Ta4Pd3Au (Pm)

Ta4Pd3Au was derived from Zr4Pd3Au (Pm; itself a constructed crystal) by replacing Zr by Ta.

Our DFT code relaxed the cell in r2SCAN, with our DFT code's soft PAW datasets, plane waves to 500 eV, Gaussian smearing of 0.1 eV. A copy was also relaxed with the hybrid HSE06 (our DFT code) and the machine-learned potential MACE-MPA-0.

Computing times, on virtual CPUs of a shared AMD EPYC server
Method | k-points | One run
r2SCAN (our DFT code) | 7×8×6 | 2.8 min on 1 CPU
MS-PBEl (VASP) | 7×8×6 | not given
r2SCAN+D3(BJ)-ATM (our DFT code) | 7×8×6 | 2 min on 1 CPU
HSE06 (our DFT code) | 6×7×5 | 94 s on 6 CPUs
MACE-MPA-0 | n/a | under 1 s on 1 CPU
One run is the wall time to compute the 8-atom cell from scratch, at fixed geometry with those k-points, plus any analysis of its bands, orbitals and charges, which differs between methods.

HSE06 tends to make a metal's bands too wide and its moments too large, so a GGA is often nearer to measurement. The density of states is a broadened average over interpolated bands, and can be 20% or more from the value at the Fermi level itself.

The crystal is monoclinic, Pm (No. 6), with a = 5.345 Å, b = 4.604 Å, c = 5.461 Å, β = 92.5°. Its sites are Ta 1a (0.106, 0, 0.071), 1a (0.527, 0, 0.703), 1b (0.857, 1/2, 0.409), 1b (0.355, 1/2, 0.378); Pd 1a (0.043, 0, 0.569), 1a (0.625, 0, 0.218), 1b (0.169, 1/2, 0.840); Au 1b (0.674, 1/2, 0.932).

Property | r2SCAN | HSE06 | MACE-MPA-0
Formation energy (eV/atom) | −0.124 | −0.190 | −0.132
Volume per atom (Å³) | 16.78 | 16.74 | 16.93
Bulk modulus (GPa) | n/a | n/a | 184
Density of states at E_F (states/eV per atom) | 0.66 | 0.56 | n/a

It has no band gap in r2SCAN, and the states at the Fermi level are mainly Ta d. It has none in HSE06 either. The force field EAM has no result, as it relaxes the crystal to another structure.

At 0 K, MACE-MPA-0 finds no imaginary vibration in a supercell of 64 atoms.